Relaxed structures from a DFT study of interstitial Si in Mo3Si (Pm-3n)

They can include metastable forms and reference structures, such as a clean host or a free molecule. Learned potentials proposed many of the starting structures, and made any amorphous part.

A periodic cell (Mo96Si33), relaxed in r2SCAN:
129
Lattice="9.7678 9.7678 0 9.7678 0 9.7678 9.7678 0 -9.7678" pbc="T T T"
Si 10.423 1.854 -8.551
Mo 8.562 0.055 -7.367
Si 12.343 2.46 -7.255
Mo 13.445 4.892 -7.338
Mo 15.888 4.889 -7.332
Si 17.111 7.336 -7.338
Mo 20.819 9.664 -7.288
Mo 9.809 2.48 -6.183
Mo 14.687 2.437 -6.112
Mo 14.657 7.33 -6.112
Mo 19.54 7.313 -6.098
Si 9.765 0.018 -4.912
Mo 7.322 1.219 -4.854
Mo 12.22 1.206 -4.886
Mo 12.219 3.67 -4.892
Mo 17.09 3.676 -4.901
Si 14.643 4.89 -4.922
Mo 12.217 6.126 -4.882
Mo 17.098 6.116 -4.912
Mo 17.103 8.546 -4.9
Mo 21.988 8.531 -4.877
Si 9.805 4.884 -4.803
Mo 9.764 2.433 -3.705
Mo 14.635 2.434 -3.689
Mo 14.656 7.338 -3.678
Mo 19.537 7.33 -3.663
Si 12.165 2.438 -2.472
Si 17.098 2.399 -2.539
Mo 13.411 4.888 -2.464
Mo 15.828 4.916 -2.539
Mo 18.279 4.895 -2.481
Mo 13.447 9.757 -2.452
Mo 18.317 9.764 -2.456
Mo 20.747 9.766 -2.459
Mo 23.181 9.754 -2.454
Mo 25.617 9.76 -2.451
Si 7.337 2.441 -2.443
Mo 8.537 4.89 -2.432
Mo 10.98 4.885 -2.437
Mo 20.753 4.877 -2.442
Si 12.216 7.326 -2.443
Si 17.097 7.319 -2.439
Si 21.968 7.314 -2.436
Mo 15.882 9.756 -2.447
Mo 14.543 2.411 -1.277
Mo 4.912 2.437 -1.228
Mo 9.759 2.442 -1.236
Mo 9.773 7.303 -1.215
Mo 14.665 7.316 -1.237
Mo 24.412 7.321 -1.219
Mo 19.535 7.353 -1.218
Mo 19.489 2.423 -1.117
Mo 16.78 3.634 -0.336
Mo 17 1.208 -0.063
Si 19.624 5.029 -0.104
Si 9.753 9.668 -0.066
Si 9.759 0.019 -0.005
Mo 2.565 1.165 -0.047
Mo 7.333 1.214 -0.012
Mo 12.179 1.212 -0.009
Mo 12.186 3.649 -0.018
Mo 22.001 3.649 0.01
Mo 7.33 3.657 -0.004
Si 4.885 4.876 0.004
Si 9.759 4.872 0.008
Si 14.572 4.913 -0.004
Mo 7.325 6.098 0.002
Mo 12.199 6.085 -0.006
Mo 17.112 6.053 0.033
Mo 21.995 6.109 0.011
Mo 12.247 8.505 -0.005
Mo 17.116 8.52 -0.004
Mo 26.851 8.542 0.006
Mo 21.969 8.552 -0.006
Si 14.704 9.736 -0.005
Si 24.391 9.754 -0.009
Mo 4.918 2.434 1.205
Mo 9.767 2.446 1.219
Mo 14.571 2.425 1.172
Mo 9.774 7.313 1.234
Mo 14.668 7.308 1.219
Mo 24.417 7.324 1.218
Mo 18.469 3.365 1.294
Mo 19.549 7.392 1.26
Mo 6.129 0.015 2.445
Mo 10.996 0.032 2.448
Mo 13.417 0.003 2.446
Si 7.349 2.454 2.431
Si 12.183 2.454 2.444
Mo 8.558 4.887 2.441
Mo 13.462 4.862 2.445
Mo 15.936 4.854 2.409
Si 12.239 7.278 2.445
Si 21.987 7.343 2.445
Si 17.052 7.415 2.443
Mo 13.476 9.729 2.444
Mo 25.622 9.723 2.43
Mo 8.564 0.023 2.454
Mo 10.999 4.885 2.45
Mo 20.776 4.949 2.478
Si 16.84 2.296 2.617
Mo 18.375 5.249 2.727
Mo 14.584 2.438 3.67
Mo 9.768 2.453 3.68
Mo 14.658 7.311 3.675
Mo 19.575 7.439 3.716
Si 9.77 0.046 4.914
Si 14.656 0.006 4.88
Mo 7.327 1.229 4.875
Mo 12.203 1.229 4.902
Mo 12.205 3.664 4.903
Mo 17.083 3.694 4.921
Si 9.771 4.878 4.888
Si 14.656 4.879 4.877
Mo 12.218 6.097 4.891
Mo 17.093 8.564 4.901
Mo 21.99 8.564 4.892
Si 14.655 9.76 4.882
Mo 17.067 6.142 4.966
Mo 14.642 2.441 6.111
Mo 14.638 7.321 6.114
Mo 19.544 7.344 6.128
Mo 9.777 2.45 6.15
Si 12.191 2.442 7.349
Mo 13.43 4.877 7.335
Mo 15.863 4.881 7.345
Mo 18.306 9.764 7.333
Mo 20.77 9.763 7.33
Si 17.087 7.336 7.356

A periodic cell (Mo96Si33), relaxed in r2SCAN:
129
Lattice="9.7678 9.7678 0 9.7678 0 9.7678 9.7678 0 -9.7678" pbc="T T T"
Si 14.849 5.024 -9.65
Mo 10.974 0.003 -7.32
Mo 13.414 4.857 -7.341
Mo 15.883 4.871 -7.297
Si 17.084 7.32 -7.336
Mo 18.297 9.759 -7.316
Si 12.226 2.372 -7.211
Mo 9.729 2.438 -6.062
Mo 14.66 2.451 -6.096
Mo 14.642 7.312 -6.106
Mo 19.521 7.335 -6.124
Si 9.759 0 -4.884
Si 14.657 0.034 -4.895
Mo 7.31 1.206 -4.877
Mo 12.203 1.227 -4.856
Mo 12.201 3.677 -4.862
Mo 17.093 3.662 -4.886
Si 14.638 4.875 -4.89
Mo 12.204 6.111 -4.865
Mo 17.087 6.1 -4.891
Mo 17.088 8.534 -4.899
Mo 21.969 8.571 -4.903
Si 9.735 4.888 -4.834
Mo 14.653 2.445 -3.653
Mo 14.646 7.301 -3.674
Mo 19.527 7.331 -3.687
Mo 9.779 2.437 -3.642
Si 7.41 2.439 -2.478
Mo 18.303 4.874 -2.452
Mo 20.738 4.932 -2.526
Mo 13.464 9.728 -2.453
Mo 15.913 9.675 -2.474
Mo 10.996 0.007 -2.443
Mo 13.441 0.013 -2.448
Mo 15.882 0.023 -2.439
Si 17.097 2.449 -2.431
Si 12.219 2.451 -2.425
Mo 8.515 4.887 -2.42
Mo 10.978 4.893 -2.44
Mo 13.42 4.884 -2.443
Mo 15.86 4.879 -2.446
Si 12.206 7.328 -2.434
Si 17.102 7.29 -2.45
Si 21.936 7.415 -2.44
Mo 18.332 9.747 -2.446
Mo 24.428 7.364 -1.257
Mo 5.228 2.127 -1.174
Mo 9.79 2.426 -1.206
Mo 14.65 2.44 -1.213
Mo 19.546 2.466 -1.207
Mo 9.766 7.342 -1.222
Mo 14.656 7.311 -1.234
Mo 19.528 7.318 -1.23
Si 19.553 0.025 -0.002
Mo 7.438 1.165 0.035
Mo 12.218 1.204 -0.001
Mo 17.072 1.214 0.003
Mo 2.485 1.313 0.025
Mo 7.399 3.617 0.014
Mo 17.069 3.648 0.006
Mo 12.21 3.662 -0.003
Si 9.789 4.887 -0.012
Si 14.632 4.873 -0.011
Si 19.418 4.952 -0.019
Mo 21.949 6.013 -0.045
Mo 7.37 6.105 0
Mo 12.208 6.12 -0.011
Mo 17.063 6.097 0.004
Mo 17.11 8.521 0.007
Mo 21.982 8.502 0.008
Mo 26.867 8.549 0
Mo 12.2 8.59 -0.007
Si 14.647 9.676 0.04
Si 19.581 9.736 0.002
Si 24.41 9.765 0.001
Si 21.351 3.662 0.621
Mo 4.966 2.391 1.237
Mo 9.798 2.433 1.229
Mo 14.647 2.431 1.229
Mo 9.768 7.343 1.211
Mo 14.651 7.317 1.212
Mo 19.527 7.322 1.234
Mo 24.417 7.34 1.219
Mo 19.42 2.399 1.279
Mo 3.669 0.007 2.447
Si 12.219 2.438 2.419
Mo 8.555 4.888 2.435
Mo 10.979 4.891 2.409
Mo 13.414 4.899 2.417
Mo 15.849 4.888 2.428
Si 17.091 7.324 2.448
Si 21.978 7.299 2.423
Si 12.205 7.356 2.394
Mo 20.764 9.75 2.44
Mo 15.894 9.761 2.449
Mo 23.197 9.751 2.442
Si 7.349 2.435 2.453
Si 17.042 2.437 2.473
Mo 18.269 4.886 2.479
Mo 18.331 9.757 2.454
Mo 25.631 9.761 2.451
Mo 20.696 4.925 2.555
Mo 14.653 7.345 3.643
Mo 9.773 2.436 3.653
Mo 14.628 2.437 3.693
Mo 19.524 7.333 3.678
Mo 12.208 1.22 4.839
Mo 12.193 3.707 4.809
Si 14.686 4.885 4.797
Mo 12.172 6.16 4.77
Si 9.776 0.005 4.891
Si 14.646 0.005 4.889
Mo 7.331 1.225 4.888
Mo 17.076 3.662 4.9
Si 9.755 4.889 4.859
Mo 17.084 6.119 4.897
Mo 21.976 8.543 4.877
Mo 17.106 8.558 4.888
Mo 9.737 2.453 6.093
Mo 19.524 7.331 6.112
Mo 14.681 7.417 6.063
Mo 14.626 2.477 6.165
Mo 13.38 5.195 6.978
Si 12.092 2.303 7.131
Mo 8.546 0.012 7.333
Mo 15.809 4.848 7.35
Si 17.087 7.32 7.329
Mo 20.757 9.753 7.327
Mo 13.21 3.665 8.771

A periodic cell (Mo96Si33), relaxed in r2SCAN:
129
Lattice="9.7678 9.7678 0 9.7678 0 9.7678 9.7678 0 -9.7678" pbc="T T T"
Si 14.656 4.894 -9.748
Si 12.263 2.45 -7.296
Mo 13.428 4.892 -7.325
Mo 15.867 4.882 -7.32
Si 17.063 7.275 -7.32
Mo 18.413 9.508 -7.316
Mo 20.817 9.742 -7.335
Mo 9.781 2.421 -6.123
Mo 14.655 2.45 -6.1
Mo 14.65 7.334 -6.103
Mo 19.55 7.285 -6.096
Si 14.643 0.023 -4.889
Mo 7.305 1.238 -4.873
Mo 12.2 1.223 -4.888
Mo 12.203 3.667 -4.883
Mo 17.087 3.67 -4.888
Si 9.77 4.879 -4.88
Si 14.649 4.888 -4.883
Si 19.514 4.881 -4.876
Mo 12.212 6.105 -4.886
Mo 17.092 6.109 -4.878
Mo 17.092 8.554 -4.887
Mo 21.973 8.552 -4.877
Si 19.531 9.762 -4.885
Mo 9.767 2.44 -3.672
Mo 14.645 2.445 -3.661
Mo 14.653 7.325 -3.665
Mo 19.537 7.327 -3.666
Mo 6.107 0.002 -2.455
Si 17.087 2.474 -2.496
Si 12.217 7.32 -2.45
Mo 18.319 9.765 -2.451
Mo 25.631 9.755 -2.486
Mo 10.989 0.001 -2.443
Mo 13.432 0 -2.444
Si 7.334 2.411 -2.392
Si 12.21 2.442 -2.444
Mo 8.558 4.898 -2.402
Mo 10.989 4.885 -2.444
Mo 13.432 4.884 -2.445
Mo 15.87 4.888 -2.436
Mo 18.314 4.883 -2.433
Mo 20.753 4.893 -2.439
Si 17.095 7.326 -2.444
Si 21.972 7.333 -2.438
Mo 13.436 9.759 -2.449
Mo 19.563 2.436 -1.283
Mo 4.9 2.447 -1.202
Mo 9.776 2.44 -1.226
Mo 14.654 2.445 -1.216
Mo 9.78 7.316 -1.227
Mo 14.652 7.326 -1.222
Mo 19.536 7.328 -1.222
Mo 24.411 7.332 -1.218
Mo 17.083 1.123 -0.262
Si 4.907 0.004 -0.011
Si 14.651 0.006 -0.008
Mo 2.497 1.213 -0.025
Mo 7.334 1.215 0.001
Mo 12.218 1.218 -0.005
Mo 17.116 3.647 -0.014
Mo 7.328 3.655 0.004
Mo 12.221 3.662 0
Mo 22.021 3.674 -0.015
Si 9.778 4.862 0.001
Si 14.658 4.89 -0.003
Si 19.543 4.886 0.003
Mo 7.331 6.084 0.013
Mo 12.216 6.101 -0.011
Mo 17.097 6.098 0
Mo 21.978 6.105 -0.003
Mo 12.221 8.543 -0.013
Mo 17.097 8.544 -0.009
Mo 21.977 8.548 -0.002
Mo 26.869 8.488 -0.028
Si 9.805 9.732 -0.038
Si 19.54 9.765 -0.005
Mo 19.798 2.454 1.121
Mo 4.89 2.444 1.227
Mo 9.766 2.435 1.213
Mo 14.64 2.464 1.235
Mo 9.791 7.272 1.21
Mo 19.54 7.319 1.215
Mo 24.422 7.338 1.221
Mo 14.639 7.368 1.208
Si 17.688 1.852 1.848
Mo 3.685 0.015 2.436
Mo 6.114 0.006 2.438
Mo 8.554 0.003 2.433
Mo 13.438 0.002 2.437
Si 7.327 2.442 2.44
Si 12.158 2.435 2.409
Mo 8.54 4.879 2.442
Mo 10.968 4.87 2.445
Mo 13.372 4.911 2.447
Mo 20.751 4.883 2.443
Mo 15.776 5.145 2.429
Si 12.211 7.326 2.44
Si 21.978 7.326 2.44
Si 17.126 7.378 2.433
Mo 20.761 9.761 2.437
Mo 25.658 9.758 2.419
Mo 18.299 4.895 2.462
Si 16.501 3.033 3.033
Mo 9.763 2.441 3.653
Mo 19.535 7.315 3.659
Mo 14.63 7.38 3.67
Mo 14.391 2.431 3.759
Si 14.646 -0.001 4.877
Mo 7.325 1.23 4.876
Mo 12.168 1.21 4.896
Mo 12.156 3.672 4.905
Si 14.616 4.921 4.918
Mo 12.2 6.109 4.893
Mo 17.088 6.165 4.909
Mo 21.979 8.548 4.883
Mo 17.09 8.568 4.867
Si 19.533 9.759 4.86
Mo 17.106 3.761 5.143
Mo 9.754 2.438 6.082
Mo 14.642 7.337 6.107
Mo 19.545 7.321 6.098
Mo 14.626 2.449 6.163
Si 12.211 2.442 7.324
Mo 13.428 4.896 7.334
Si 17.095 7.326 7.324
Mo 18.324 9.746 7.27
Mo 20.762 9.757 7.314
Mo 15.865 4.907 7.378

A periodic cell (Mo96Si33), relaxed in r2SCAN:
129
Lattice="9.7678 9.7678 0 9.7678 0 9.7678 9.7678 0 -9.7678" pbc="T T T"
Mo 18.376 9.727 -7.469
Mo 11.037 0.001 -7.383
Si 12.264 2.45 -7.376
Mo 13.445 4.896 -7.354
Mo 15.878 4.909 -7.342
Si 17.1 7.355 -7.327
Mo 9.878 2.485 -6.188
Mo 14.657 2.456 -6.136
Mo 14.665 7.332 -6.121
Mo 19.547 7.335 -6.138
Si 7.921 1.222 -5.559
Mo 12.229 1.24 -4.91
Mo 12.229 3.675 -4.908
Mo 17.089 3.686 -4.905
Si 14.664 4.893 -4.907
Si 19.496 4.92 -4.906
Mo 12.212 6.11 -4.905
Mo 17.092 6.156 -4.913
Mo 22.007 8.559 -4.91
Mo 17.119 8.657 -4.858
Si 19.642 9.707 -4.889
Mo 6.409 1.301 -3.837
Mo 9.72 2.407 -3.698
Mo 14.655 2.446 -3.695
Mo 19.546 7.339 -3.675
Mo 14.647 7.293 -3.648
Mo 3.721 0.038 -2.48
Mo 11 0.012 -2.451
Mo 13.444 0.007 -2.462
Mo 15.885 0.002 -2.467
Si 12.207 2.436 -2.48
Si 17.088 2.436 -2.485
Mo 8.556 4.919 -2.459
Mo 10.996 4.873 -2.472
Mo 13.426 4.861 -2.467
Mo 15.866 4.873 -2.458
Mo 18.313 4.88 -2.464
Mo 20.746 4.907 -2.462
Si 17.143 7.234 -2.467
Si 12.223 7.335 -2.466
Si 21.974 7.362 -2.456
Mo 18.334 9.71 -2.369
Si 7.479 2.623 -2.208
Mo 15.908 9.437 -2.149
Mo 4.921 2.414 -1.305
Mo 14.653 2.441 -1.257
Mo 19.528 2.45 -1.266
Mo 9.786 7.326 -1.25
Mo 9.819 2.435 -1.222
Mo 14.626 7.234 -1.197
Mo 19.55 7.323 -1.218
Mo 24.429 7.35 -1.232
Mo 17.108 1.21 -0.054
Mo 17.105 3.661 -0.056
Si 14.666 0.009 -0.022
Mo 2.466 1.224 -0.037
Mo 12.218 1.223 -0.018
Mo 7.336 3.676 0.048
Mo 12.212 3.661 -0.026
Mo 21.999 3.681 -0.027
Si 9.768 4.885 -0.025
Si 14.652 4.851 -0.012
Si 19.55 4.887 -0.024
Mo 7.333 6.116 -0.011
Mo 12.204 6.096 -0.025
Mo 17.108 6.085 -0.004
Mo 21.988 6.119 -0.007
Mo 12.226 8.536 -0.033
Mo 26.873 8.546 -0.048
Mo 21.989 8.554 -0.013
Si 19.556 9.765 0.008
Si 4.862 0.001 0.059
Mo 7.349 1.178 0.06
Mo 17.131 8.496 0.089
Mo 14.65 2.435 1.186
Mo 19.581 2.449 1.155
Mo 4.912 2.45 1.169
Mo 9.772 2.451 1.215
Mo 9.785 7.322 1.184
Mo 14.654 7.31 1.22
Mo 19.556 7.32 1.218
Mo 24.433 7.341 1.201
Si 17.082 2.518 2.288
Mo 3.69 -0.001 2.433
Mo 10.99 -0.001 2.43
Mo 13.433 0.017 2.404
Mo 15.893 0.015 2.398
Si 7.32 2.449 2.449
Si 12.199 2.451 2.412
Mo 8.545 4.907 2.428
Mo 10.978 4.898 2.41
Mo 13.416 4.891 2.415
Mo 15.872 4.882 2.413
Mo 18.336 4.887 2.412
Mo 20.779 4.896 2.411
Si 12.216 7.33 2.415
Si 21.995 7.337 2.431
Mo 15.893 9.755 2.445
Si 17.104 7.301 2.466
Mo 18.33 9.764 2.452
Mo 9.742 2.454 3.635
Mo 14.592 2.483 3.623
Mo 14.657 7.336 3.651
Mo 19.544 7.314 3.652
Mo 12.15 1.265 4.85
Mo 17.063 3.59 4.822
Mo 12.103 3.721 4.824
Si 14.658 4.97 4.826
Si 24.282 9.67 4.775
Si 4.903 0.013 4.872
Si 9.755 0.001 4.872
Mo 7.328 1.225 4.864
Si 19.525 4.861 4.866
Mo 12.198 6.133 4.855
Mo 17.109 6.068 4.867
Mo 17.1 8.537 4.872
Mo 21.957 8.555 4.864
Mo 14.292 2.733 6.024
Mo 9.751 2.46 6.067
Mo 14.652 7.341 6.094
Mo 19.545 7.318 6.082
Mo 11.022 0.001 7.283
Si 12.127 2.449 7.347
Mo 15.849 4.926 7.316
Mo 13.4 4.972 7.332
Si 17.101 7.33 7.295
Mo 18.328 9.761 7.298
Si 9.806 0 9.695
Si 14.663 4.883 9.744

A periodic cell (Mo96Si33), relaxed in r2SCAN:
129
Lattice="9.7678 9.7678 0 9.7678 0 9.7678 9.7678 0 -9.7678" pbc="T T T"
Si 14.647 4.884 -9.76
Si 19.529 9.758 -9.758
Si 12.261 2.446 -7.346
Mo 13.425 4.888 -7.318
Mo 15.865 4.878 -7.322
Si 17.06 7.27 -7.322
Mo 18.411 9.501 -7.327
Mo 20.815 9.737 -7.308
Mo 14.656 2.44 -6.102
Mo 14.652 7.333 -6.095
Mo 19.556 7.268 -6.085
Mo 10.028 2.45 -5.996
Si 4.881 0.002 -4.867
Mo 12.262 1.208 -4.85
Mo 12.25 3.67 -4.859
Mo 17.093 3.651 -4.878
Si 9.772 4.881 -4.878
Si 14.653 4.89 -4.895
Mo 12.208 6.101 -4.872
Mo 17.096 6.08 -4.887
Mo 21.986 8.539 -4.862
Mo 17.099 8.484 -4.847
Si 19.57 9.728 -4.837
Mo 7.313 1.12 -4.615
Mo 14.665 2.443 -3.673
Mo 14.641 7.327 -3.657
Mo 9.792 2.431 -3.592
Mo 19.545 7.312 -3.648
Si 17.099 2.407 -2.482
Mo 15.862 4.903 -2.484
Mo 18.323 4.894 -2.472
Si 12.208 2.438 -2.431
Si 7.317 2.469 -2.38
Mo 8.543 4.878 -2.442
Mo 10.982 4.889 -2.436
Mo 13.425 4.891 -2.441
Mo 20.754 4.881 -2.43
Si 12.202 7.328 -2.437
Si 17.092 7.322 -2.431
Si 21.982 7.316 -2.424
Mo 18.321 9.742 -2.378
Mo 13.43 9.763 -2.431
Mo 15.86 9.751 -2.39
Mo 20.759 9.753 -2.421
Mo 23.201 9.755 -2.426
Mo 25.64 9.766 -2.419
Mo 14.623 2.445 -1.269
Mo 4.875 2.441 -1.214
Mo 9.751 2.434 -1.189
Mo 19.532 2.436 -1.203
Mo 9.767 7.322 -1.209
Mo 14.639 7.332 -1.214
Mo 19.543 7.317 -1.205
Mo 24.418 7.321 -1.209
Mo 17.103 3.756 -0.247
Si 4.873 0.019 0.014
Mo 2.43 1.219 0.013
Mo 7.322 1.225 0.016
Mo 12.166 1.206 -0.003
Mo 17.071 1.234 0.001
Mo 7.316 3.666 0.013
Mo 12.154 3.668 -0.012
Mo 21.969 3.663 0.008
Si 9.744 4.877 0.001
Si 14.613 4.917 -0.025
Si 19.535 4.875 0.005
Mo 7.321 6.105 0.003
Mo 12.198 6.105 0
Mo 21.977 6.101 0.011
Mo 17.085 6.161 -0.015
Mo 12.203 8.548 0.002
Mo 21.976 8.544 0.01
Mo 26.857 8.55 0.013
Mo 17.087 8.564 0.025
Si 19.53 9.755 0.033
Si 24.411 9.763 0.016
Mo 14.388 2.426 1.134
Mo 4.885 2.446 1.226
Mo 9.76 2.436 1.24
Mo 19.548 2.417 1.248
Mo 9.78 7.279 1.221
Mo 19.532 7.311 1.234
Mo 24.415 7.33 1.228
Mo 14.627 7.377 1.223
Si 16.497 3.03 1.866
Mo 10.966 4.865 2.449
Mo 13.369 4.907 2.446
Mo 18.296 4.892 2.432
Mo 3.682 0.011 2.458
Mo 6.111 0.002 2.455
Si 7.324 2.438 2.453
Si 12.155 2.431 2.484
Mo 8.537 4.874 2.451
Mo 20.748 4.879 2.45
Mo 15.773 5.142 2.465
Si 12.208 7.322 2.453
Si 21.976 7.322 2.453
Si 17.123 7.374 2.46
Mo 18.319 9.767 2.46
Mo 20.758 9.756 2.456
Mo 23.203 9.765 2.456
Mo 25.655 9.752 2.474
Si 17.688 1.845 3.041
Mo 9.763 2.431 3.68
Mo 14.635 2.46 3.658
Mo 19.537 7.314 3.678
Mo 14.636 7.365 3.685
Si 4.904 0 4.905
Mo 7.331 1.211 4.893
Mo 12.215 1.213 4.898
Mo 17.113 3.642 4.904
Mo 12.218 3.658 4.893
Si 9.775 4.858 4.892
Si 14.655 4.887 4.896
Mo 12.213 6.096 4.904
Mo 17.095 6.094 4.893
Mo 17.095 8.539 4.903
Mo 21.974 8.544 4.895
Si 19.537 9.761 4.898
Mo 9.773 2.435 6.12
Mo 14.651 2.441 6.109
Mo 14.649 7.322 6.115
Mo 19.534 7.323 6.115
Si 12.208 2.438 7.337
Mo 13.429 4.88 7.338
Mo 15.867 4.883 7.329
Si 17.092 7.322 7.337
Mo 18.316 9.761 7.345
Mo 20.754 9.764 7.336

A periodic cell (Mo96Si33), relaxed in r2SCAN:
129
Lattice="9.7678 9.7678 0 9.7678 0 9.7678 9.7678 0 -9.7678" pbc="T T T"
Si 12.272 2.603 -7.34
Mo 13.415 4.948 -7.316
Mo 15.838 4.897 -7.314
Si 16.988 7.36 -7.278
Mo 18.408 9.751 -7.301
Si 10.976 0.682 -6.729
Mo 14.64 2.481 -6.085
Mo 19.465 7.262 -6.087
Mo 14.634 7.356 -6.108
Mo 9.712 2.594 -6.044
Si 14.615 0.027 -4.897
Mo 7.321 1.263 -4.874
Mo 17.073 3.674 -4.865
Si 14.641 4.916 -4.872
Si 19.518 4.885 -4.866
Mo 17.076 6.111 -4.871
Mo 12.204 6.158 -4.893
Mo 17.092 8.568 -4.875
Mo 21.93 8.591 -4.93
Si 9.693 0.014 -4.778
Mo 12.239 1.312 -4.774
Mo 12.203 3.738 -4.84
Mo 19.533 7.344 -3.653
Mo 14.661 7.354 -3.676
Mo 9.754 2.509 -3.616
Mo 14.65 2.482 -3.642
Mo 3.707 0.068 -2.55
Mo 6.119 0.037 -2.455
Si 12.202 7.314 -2.526
Mo 8.544 0.035 -2.414
Mo 10.993 0.035 -2.423
Mo 13.428 0.033 -2.424
Mo 15.863 0.03 -2.442
Si 7.316 2.478 -2.437
Si 12.204 2.501 -2.389
Si 17.09 2.461 -2.426
Mo 8.522 4.926 -2.428
Mo 10.978 4.929 -2.42
Mo 13.435 4.92 -2.422
Mo 15.873 4.9 -2.433
Mo 18.308 4.905 -2.432
Mo 20.745 4.91 -2.436
Si 17.116 7.348 -2.447
Si 21.957 7.372 -2.447
Mo 14.727 7.327 -1.254
Mo 4.877 2.478 -1.238
Mo 9.753 2.46 -1.196
Mo 14.649 2.479 -1.208
Mo 19.538 2.49 -1.221
Mo 9.793 7.374 -1.163
Mo 19.529 7.354 -1.209
Mo 24.383 7.36 -1.227
Mo 12.49 8.635 -0.358
Si 19.419 0.121 -0.145
Mo 2.47 1.269 -0.063
Si 9.767 0.02 0.018
Si 14.647 0.032 0.011
Si 4.957 0.067 0.005
Mo 7.322 1.242 0.003
Mo 17.083 1.246 0.011
Mo 12.209 1.26 0.004
Mo 7.295 3.673 0.001
Mo 12.204 3.723 0.027
Mo 17.095 3.692 0.012
Mo 21.957 3.706 -0.003
Si 9.755 4.832 -0.025
Si 14.636 4.917 0.009
Si 19.531 4.914 0.013
Si 24.373 4.904 -0.002
Mo 7.22 6.09 -0.027
Mo 17.104 6.125 0.008
Mo 21.962 6.149 0
Mo 12.167 6.198 0.034
Mo 26.814 8.54 -0.006
Mo 17.095 8.566 -0.001
Mo 21.968 8.587 0.002
Mo 9.741 2.447 1.24
Mo 4.867 2.48 1.219
Mo 14.662 2.467 1.225
Mo 19.538 2.49 1.24
Mo 14.68 7.344 1.194
Mo 19.523 7.359 1.232
Mo 24.394 7.351 1.212
Mo 9.426 7.036 1.258
Mo 11.044 8.738 1.515
Mo 8.523 0.021 2.446
Mo 10.979 0.029 2.443
Mo 13.439 0.03 2.436
Mo 15.909 0.038 2.439
Mo 3.574 0.068 2.408
Si 12.203 2.445 2.435
Si 17.109 2.452 2.447
Mo 15.869 4.904 2.447
Si 17.084 7.366 2.448
Si 21.958 7.377 2.435
Mo 6.053 0.026 2.455
Si 7.287 2.426 2.45
Mo 8.481 4.803 2.479
Mo 10.931 4.833 2.463
Mo 13.428 4.848 2.45
Mo 18.299 4.94 2.451
Mo 20.732 4.946 2.455
Si 12.372 7.108 2.589
Mo 9.75 2.44 3.677
Mo 14.661 2.465 3.66
Mo 14.671 7.352 3.669
Mo 19.515 7.362 3.675
Si 14.673 0.031 4.843
Si 9.754 0.02 4.869
Mo 7.299 1.241 4.891
Mo 12.207 1.258 4.856
Mo 12.205 3.679 4.886
Mo 17.075 3.709 4.899
Si 14.638 4.918 4.882
Si 19.521 4.966 4.921
Mo 12.188 6.116 4.931
Mo 17.079 6.143 4.901
Mo 17.071 8.578 4.892
Mo 21.981 8.593 4.866
Mo 9.753 2.463 6.104
Mo 14.652 2.483 6.092
Mo 14.627 7.364 6.11
Mo 19.522 7.378 6.137
Mo 8.54 0.028 7.302
Mo 11.02 0.043 7.263
Si 12.204 2.481 7.312
Mo 13.415 4.918 7.326
Mo 15.849 4.918 7.318
Si 17.088 7.359 7.337
